Relaxed surfaces of HgSb8Ca23B8O24 (P3)

Miller indices refer to the conventional cell with roughly a = 10.2 Å, c = 12.9 Å. A slab's termination, or an adsorbate's site, needn't be the most stable one. Unless it was free, the lattice is the bulk crystal's, which may come from another functional.

A (0001) slab (16 B, 46 Ca, 2 Hg, 48 O and 16 Sb atoms), relaxed in r2SCAN with the first 56 atoms held:
128
Lattice="10.2594 0 0 0 17.7698 0 0 0 27.9309" pbc="T T F"
Sb 0 0 12.394
Sb 5.13 8.885 12.394
Sb 5.149 0.038 12.457
Sb 2.588 4.407 12.457
Sb 7.652 4.44 12.457
Sb 0.019 8.923 12.457
Sb 2.523 13.325 12.457
Sb 7.718 13.292 12.457
Ca 10.255 2.942 13.848
Ca 2.584 7.41 13.848
Ca 7.68 7.417 13.848
Ca 5.126 11.827 13.848
Ca 2.55 16.302 13.848
Ca 7.713 16.295 13.848
Ca 5.13 2.962 13.886
Ca 0 11.847 13.886
Ca 0 0 15.595
O 2.564 0.108 15.625
O 7.7 0.104 15.625
B 2.561 1.481 15.638
B 7.696 1.477 15.638
O 1.37 2.165 15.625
O 8.884 2.166 15.625
Ca 2.534 4.457 15.601
Ca 7.722 4.462 15.601
O 10.255 4.548 15.637
B 0 5.923 15.632
B 5.132 5.927 15.638
O 1.193 6.607 15.637
O 3.942 6.61 15.625
O 6.32 6.616 15.625
O 9.07 6.615 15.637
Ca 0.003 8.851 15.601
Ca 5.13 8.885 15.595
O 2.57 8.989 15.625
O 7.693 8.993 15.625
B 2.567 10.362 15.638
B 7.69 10.366 15.638
O 6.5 11.05 15.625
O 3.754 11.051 15.625
Ca 2.592 13.347 15.601
Ca 7.664 13.341 15.601
O 5.125 13.433 15.637
B 0.002 14.812 15.638
B 5.13 14.808 15.632
O 1.19 15.501 15.625
O 3.941 15.5 15.637
O 6.323 15.492 15.637
O 9.071 15.495 15.625
Ca 5.133 17.736 15.601
O 3.749 2.171 15.673
O 6.504 2.161 15.673
O 5.135 4.552 15.673
O 1.375 11.046 15.673
O 8.879 11.056 15.673
O 0.006 13.437 15.673
Ca 2.459 10.449 7.647
Ca 7.799 10.449 7.646
Ca -0.001 14.398 7.73
O 0 10.336 7.855
B -0.001 11.703 7.996
O 1.199 12.404 8.031
O 9.058 12.402 8.031
Ca 5.132 17.216 9.027
Ca 2.172 4.709 9.128
Ca 8.085 4.711 9.13
O 5.128 1.546 9.205
O 1.193 2.376 9.24
O 9.067 2.375 9.242
B 5.129 2.907 9.2
Ca 5.129 8.58 9.212
O 2.509 8.868 9.235
O 7.751 8.868 9.236
O 3.908 11.16 9.231
O 6.348 11.158 9.23
O 1.372 15.298 9.177
O 8.886 15.294 9.18
O 2.356 17.513 9.169
O 7.903 17.51 9.167
Ca 0.001 0.367 9.286
B 0 3.036 9.347
O 3.963 3.589 9.319
O 6.297 3.586 9.32
O 3.715 6.781 9.265
O 6.544 6.781 9.262
Ca 0.001 8.558 9.345
Ca 7.361 13.448 9.335
Ca 2.896 13.452 9.334
B 2.47 16.178 9.305
B 7.789 16.175 9.306
B 2.546 7.461 9.374
B 7.713 7.462 9.374
B 5.128 11.811 9.369
O 10.258 4.408 9.461
O 1.364 6.814 9.536
O 8.895 6.815 9.538
O 3.689 15.555 9.491
O 6.571 15.552 9.493
O 5.129 13.148 9.608
Ca 2.957 1.657 10.477
Ca 7.304 1.659 10.478
Ca 5.127 5.369 10.537
Ca 0 5.869 11.239
Ca 2.709 10.307 11.18
Ca 7.555 10.298 11.18
Ca 5.129 14.889 11.226
Ca 10.255 14.985 11.154
Ca 5.13 2.957 17.332
Ca 10.257 2.959 17.351
Ca 2.584 7.452 17.387
Ca 7.678 7.457 17.387
Ca 5.127 11.756 17.447
Ca 0 11.86 17.428
Ca 2.523 16.268 17.394
Ca 7.739 16.263 17.394
Sb 0 0.104 18.835
Sb 5.129 8.812 18.792
Sb 5.13 0.022 18.907
Sb 2.554 4.431 18.938
Sb 7.705 4.432 18.938
Sb 0.003 8.763 18.91
Sb 2.627 13.411 18.866
Sb 7.629 13.407 18.866
Hg 5.129 14.627 19.014
Hg 0 6.004 19.065
Ca 2.514 1.433 19.903
Ca 7.746 1.433 19.903
Ca 5.13 6.052 19.939

A (0001) slab (8 B, 23 Ca, 1 Hg, 24 O and 8 Sb atoms), relaxed in r2SCAN with the first 32 atoms held:
64
Lattice="10.2594 0 0 -5.1297 8.8849 0 0 0 26.578" pbc="T T F"
Ca 2.682 1.492 10.903
Ca 7.626 1.577 10.903
Ca 5.081 5.816 10.903
Ca 0 5.923 11.138
Sb 0 0 12.394
Sb 5.149 0.038 12.457
Sb 2.588 4.407 12.457
Sb 7.652 4.44 12.457
Ca -0.004 2.942 13.848
Ca -2.58 7.417 13.848
Ca 2.584 7.41 13.848
Ca 5.13 2.962 13.886
Ca 0 0 15.595
O 2.564 0.108 15.625
O 7.7 0.104 15.625
B 2.561 1.481 15.638
B 7.696 1.477 15.638
O 1.37 2.165 15.625
O 8.884 2.166 15.625
Ca -2.537 4.462 15.601
O -0.004 4.548 15.637
Ca 2.534 4.457 15.601
B 0 5.923 15.632
B 5.132 5.927 15.638
O -1.189 6.615 15.637
O 1.193 6.607 15.637
O 3.942 6.61 15.625
O 6.32 6.616 15.625
Ca 0.003 8.851 15.601
O 3.749 2.171 15.673
O 6.504 2.161 15.673
O 5.135 4.552 15.673
Ca 2.648 1.452 7.495
Ca 7.678 1.567 7.495
Ca 5.063 5.866 7.495
O 4.238 1.905 9.077
O -1.06 2.194 9.116
O 1.335 2.35 9.11
O 6.491 2.718 9.077
B 5.13 2.962 9.075
O 4.66 4.262 9.077
O -3.762 6.554 9.11
O 3.76 6.87 9.116
O -2.699 8.706 9.116
O 2.427 8.866 9.11
Ca 0 0 9.235
B 0.092 2.944 9.25
B -2.626 7.333 9.25
B 2.534 7.492 9.25
Ca -2.255 4.56 9.258
Ca 2.308 4.652 9.258
Ca -0.053 8.558 9.258
O 0.016 4.28 9.485
O -1.431 6.731 9.485
O 1.415 6.758 9.485
Ca -0.004 2.916 17.408
Ca 5.13 2.962 17.439
Ca -2.603 7.43 17.408
Ca 2.606 7.424 17.408
Sb 0 0 18.865
Sb -2.45 4.513 18.893
Sb 2.446 4.506 18.893
Sb 0.004 8.75 18.893
Hg 0 5.923 18.967

A (01-11) slab (16 B, 46 Ca, 2 Hg, 48 O and 16 Sb atoms), relaxed in r2SCAN with the first 52 atoms held:
128
Lattice="10.2594 0 0 -5.1297 15.6727 0 0 0 29.6867" pbc="T T F"
B 5.21 6.146 12.349
B 0 5.981 12.437
Ca 2.496 8.225 12.574
Ca -2.448 8.273 12.644
O 1.348 6.15 12.684
O 6.443 6.389 12.92
Sb 2.604 2.484 12.997
Sb 7.64 2.499 13.019
O 4.057 6.466 13.033
Sb 5.13 10.347 13.028
Sb 0.019 10.377 12.961
O -3.94 14.295 13.065
O -1.189 14.305 13.059
O 1.193 14.309 13.066
O 3.942 14.298 13.07
O -0.934 6.557 13.276
Ca -2.58 12.377 13.412
Ca 2.584 12.381 13.418
B 0 14.693 13.632
B 5.132 14.696 13.626
Ca 2.586 5.458 14.539
Ca 7.723 5.508 14.611
O 5.135 15.504 14.738
Ca 5.13 7.729 14.829
O -0.004 15.477 14.762
O 2.453 7.727 14.865
Ca -2.537 15.496 14.853
Ca 2.534 15.499 14.857
O 7.567 7.806 14.981
Ca 0 2.091 15.114
Ca 5.126 2.159 15.133
Ca -0.052 7.869 15.12
B 2.543 8.607 15.926
B -2.623 8.686 16.04
Ca 0 10.991 16.179
O -1.427 9.21 16.422
O 1.415 9.198 16.405
Ca 5.081 10.858 16.401
O 3.765 8.859 16.511
O 3.754 1.145 16.731
O 6.5 1.146 16.732
O 1.375 1.187 16.707
O 8.879 1.181 16.699
Sb 5.13 5.038 16.681
Sb 0.015 5.056 16.735
O 6.493 9.017 16.739
Sb -2.607 12.919 16.654
Sb 2.588 12.937 16.681
Ca -0.004 14.914 17.099
Ca 5.13 14.934 17.061
B 2.567 1.546 17.291
B 7.69 1.544 17.288
O 7.625 2.948 7.318
O 1.647 3.491 7.3
Ca -0.317 2.526 7.476
Ca 5.316 2.767 7.973
Ca 5.13 13.006 8.091
Ca 0.007 13.106 8.137
B 7.732 3.757 8.408
B 2.301 3.94 8.394
O 3.674 4.206 8.487
Ca 5.07 6.075 8.887
O -1.295 3.964 9.031
O 6.591 4.31 8.968
Ca 0.042 5.955 9.191
O -1.344 11.937 9.327
O 1.357 11.936 9.326
Sb -0.002 0.029 9.386
Sb -2.529 7.978 9.389
Sb 2.554 8 9.376
O -3.781 11.876 9.357
O 3.794 11.876 9.369
Sb 5.117 0.086 9.519
O 1.541 4.183 9.568
Ca 0.003 9.916 9.734
Ca 5.147 9.877 9.806
B -2.565 12.203 9.916
B 2.575 12.202 9.922
Ca 0.039 3.039 10.824
Ca 7.466 5.133 10.97
Ca 2.869 5.165 11.106
O 5.141 5.539 11.119
O -2.568 12.896 11.114
O 2.57 12.898 11.119
Ca 0.004 13.025 11.329
Ca 5.126 12.995 11.289
O -0.422 5.231 11.361
Ca -2.618 15.264 11.355
Ca 2.617 15.27 11.361
Hg 5.133 1.869 11.772
Ca 5.077 7.989 18.254
Ca -2.276 10.146 18.338
Ca 2.308 10.09 18.287
O 2.578 2.326 18.428
O 7.698 2.323 18.422
Ca 5.137 2.332 18.522
Ca 0 2.365 18.545
O 0.003 10.68 18.473
Ca 2.599 4.628 18.709
Ca 7.636 4.626 18.692
O 4.762 10.3 18.693
Hg -0.033 6.926 19.152
B 0.023 11.188 19.74
B 5.05 11.024 19.828
Ca -2.604 13.315 19.827
Ca 2.639 13.31 19.915
O 6.377 11.283 20.159
Sb 2.505 7.473 20.307
Sb 7.677 7.484 20.295
O 1.254 11.395 20.343
Sb -0.004 15.327 20.327
Sb 5.139 15.368 20.317
O 1.137 3.594 20.438
O 6.259 3.585 20.416
O -1.185 11.391 20.392
O 8.993 3.604 20.55
Ca 2.571 1.606 20.586
Ca 7.671 1.599 20.574
O 3.86 3.627 20.615
O 4.018 11.44 20.65
B -0.039 3.929 21.135
B 5.114 3.943 21.155
Ca -2.591 10.254 21.544
Ca 2.534 10.238 21.611
Ca 2.384 4.856 21.987
Ca 7.578 4.85 21.976
O 0.044 4.567 22.325
O 5.261 4.579 22.338

A (10-11) slab (16 B, 46 Ca, 2 Hg, 48 O and 16 Sb atoms), relaxed in r2SCAN with the first 52 atoms held:
128
Lattice="10.2594 0 0 5.1297 15.6727 0 0 0 29.607" pbc="T T F"
B 5.13 14.938 12.342
B 10.34 15.079 12.464
Ca 7.716 12.788 12.604
O 6.478 14.767 12.588
Ca 12.853 12.738 12.676
O 11.573 14.632 12.895
Sb 2.523 2.842 13.009
Sb 7.718 2.824 13.036
O 3.941 6.694 13.02
O 6.323 6.69 13.026
O 9.071 6.682 13.017
O 11.449 6.686 13.012
Sb 5.145 10.593 13.013
Sb 10.259 10.637 12.977
O 9.187 14.554 13.008
O 14.455 14.36 13.18
Ca 7.743 8.58 13.331
Ca 12.779 8.584 13.325
B 5.13 6.299 13.587
B 10.262 6.305 13.588
Ca 7.626 15.611 14.487
Ca 12.942 15.563 14.556
O 5.125 5.523 14.723
O 10.265 5.555 14.74
Ca 2.592 5.445 14.773
Ca 7.664 5.442 14.778
O 7.583 13.294 14.841
Ca 10.259 13.328 14.829
Ca 5.126 3.139 15.032
Ca 10.259 3.181 15.037
O 12.697 13.214 14.956
Ca 5.078 13.107 15.064
Hg 5.13 9.129 15.535
B 7.673 12.618 16.041
B 12.766 12.539 16.155
Ca 10.209 10.241 16.305
O 8.894 12.161 16.486
Sb 5.13 0.273 16.631
Sb 10.278 0.347 16.635
Sb 7.64 8.113 16.617
Sb 12.863 8.128 16.595
O 1.375 4.2 16.709
O 3.754 4.163 16.678
O 6.5 4.162 16.679
O 8.879 4.205 16.701
O 11.623 12.004 16.715
O 6.545 12.381 16.764
O 13.962 12.37 16.781
Ca 10.259 6.011 16.984
Ca 5.126 6.017 17.055
B 7.69 3.785 17.25
B 2.567 3.783 17.253
O 7.626 2.45 7.333
O 2.312 2.378 7.426
Ca 10.286 2.723 7.702
Ca 5.209 2.623 7.775
Ca 10.258 7.84 8.044
Ca 5.134 7.975 8.031
B 7.7 1.904 8.562
B 2.493 1.856 8.658
Hg 10.259 13.808 9.012
O 8.92 1.43 9.084
Ca 5.1 15.212 9.146
O 3.712 1.748 9.302
Sb 5.127 5.365 9.344
O 3.783 9.148 9.305
O 6.481 9.148 9.31
O 8.909 9.056 9.269
O 11.615 9.056 9.26
Sb 7.642 13.075 9.252
Sb 12.867 13.058 9.305
O 1.366 1.351 9.364
O 6.579 1.76 9.373
Sb 10.249 5.248 9.443
Ca 10.264 10.865 9.813
Ca 5.132 10.97 9.771
B 7.693 8.775 9.864
B 12.829 8.776 9.858
Ca 7.44 0.261 10.938
Ca 2.865 0.219 10.994
Ca 10.226 2.337 11.033
Ca 5.118 2.571 10.984
O 7.692 8.073 11.048
O 12.828 8.077 11.043
O 9.842 0.04 11.278
Ca 7.686 5.644 11.321
Ca 2.568 5.651 11.311
Ca 5.132 7.88 11.271
Ca 10.256 7.855 11.267
O 5.139 0.324 11.45
Ca 7.421 10.869 18.229
Ca 5.152 3.033 18.302
Ca 13.135 10.814 18.295
O 2.615 2.971 18.384
O 7.697 2.997 18.374
Ca 10.214 12.985 18.364
Ca 5.107 13.217 18.437
Ca 10.175 2.97 18.538
Ca 2.506 0.634 18.554
O 9.874 10.598 18.567
Ca 7.523 0.672 18.735
O 5.138 10.898 18.813
B 10.184 9.904 19.721
Ca 2.593 7.666 19.877
B 5.154 10.022 19.875
O 5.869 1.775 19.999
Ca 7.715 7.666 19.992
O 11.519 9.666 20.03
Sb 5.122 5.676 20.214
Sb 10.278 5.652 20.242
Sb 7.73 13.561 20.308
O 1.172 1.705 20.362
O 9.014 1.677 20.445
O 3.937 9.61 20.394
O 6.389 9.621 20.358
Sb 12.726 13.522 20.369
Ca 2.661 3.649 20.622
O 9.162 9.516 20.565
Ca 7.45 3.482 20.704
B 10.246 1.411 21.038
B 5.354 1.779 21.299
O 3.97 1.822 21.48
Ca 7.765 10.839 21.541
Ca 12.699 10.778 21.489
Ca 2.292 0.421 21.983
Ca 8.03 0.383 22.156
O 10.298 0.834 22.278
O 6.333 1.834 22.27
